Relaxed structures: BaBi2O4

In BaBi2O4, a fraction x of the Bi atoms was replaced by Sb. Every composition used one cell of 14 atoms with 4 of these sites, and the atoms and the lattice relaxed.

BaBi2O4 (C2/m), relaxed in rev-vdW-DF2 (VASP):
{"group": "C2/m", "cell": {"a": 19.554, "b": 4.463, "c": 6.193, "beta": 92.03}, "sites": [["Ba", "4i", 0.2332, 0, 0.2648], ["Bi", "4i", 0.0701, 0.5, 0.2681], ["Bi", "4i", 0.0976, 0, 0.8203], ["O", "4i", 0.083, 0, 0.1691], ["O", "4i", 0.0926, 0.5, 0.9286], ["O", "4i", 0.1655, 0.5, 0.4206], ["O", "4i", 0.202, 0, 0.8476]]}

Ba2Bi3SbO8 (Cm), relaxed in r2SCAN+D3(BJ) (VASP):
{"group": "Cm", "cell": {"a": 19.596, "b": 4.385, "c": 6.299, "beta": 93.59}, "sites": [["Ba", "2a", 0.2371, 0, 0.264], ["Ba", "2a", 0.2623, 0.5, 0.7408], ["Bi", "2a", 0.0735, 0.5, 0.2657], ["Bi", "2a", 0.4055, 0.5, 0.1706], ["Bi", "2a", 0.4273, 0, 0.7311], ["O", "2a", 0.0848, 0, 0.1572], ["O", "2a", 0.0941, 0.5, 0.9316], ["O", "2a", 0.1699, 0.5, 0.4028], ["O", "2a", 0.1939, 0, 0.8538], ["O", "2a", 0.302, 0.5, 0.1487], ["O", "2a", 0.3298, 0, 0.5954], ["O", "2a", 0.4104, 0, 0.0653], ["O", "2a", 0.4132, 0.5, 0.8313], ["Sb", "2a", 0.0962, 0, 0.8416]]}

BaBiSbO4 (C2/m), relaxed in r2SCAN+D3(BJ) (VASP):
{"group": "C2/m", "cell": {"a": 19.643, "b": 4.315, "c": 6.686, "beta": 97.53}, "sites": [["Ba", "4i", 0.2455, 0, 0.2543], ["Bi", "4i", 0.0788, 0.5, 0.2631], ["O", "4i", 0.0899, 0.5, 0.9434], ["O", "4i", 0.0909, 0, 0.1591], ["O", "4i", 0.1791, 0.5, 0.3868], ["O", "4i", 0.1887, 0, 0.863], ["Sb", "4i", 0.0912, 0, 0.8585]]}

BaSb2O4 (C2/m), relaxed in r2SCAN+D3(BJ) (VASP) (doubtful: this method may have relaxed the cell to another structure than the given one):
{"group": "C2/m", "cell": {"a": 19.627, "b": 4.219, "c": 7.004, "beta": 95.63}, "sites": [["Ba", "4i", 0.2485, 0.5, 0.7483], ["O", "4i", 0.0953, 0.5, 0.0125], ["O", "4i", 0.1015, 0, 0.2142], ["O", "4i", 0.1845, 0, 0.8842], ["O", "4i", 0.1847, 0.5, 0.3956], ["Sb", "4i", 0.0892, 0, 0.9233], ["Sb", "4i", 0.0896, 0.5, 0.3]]}
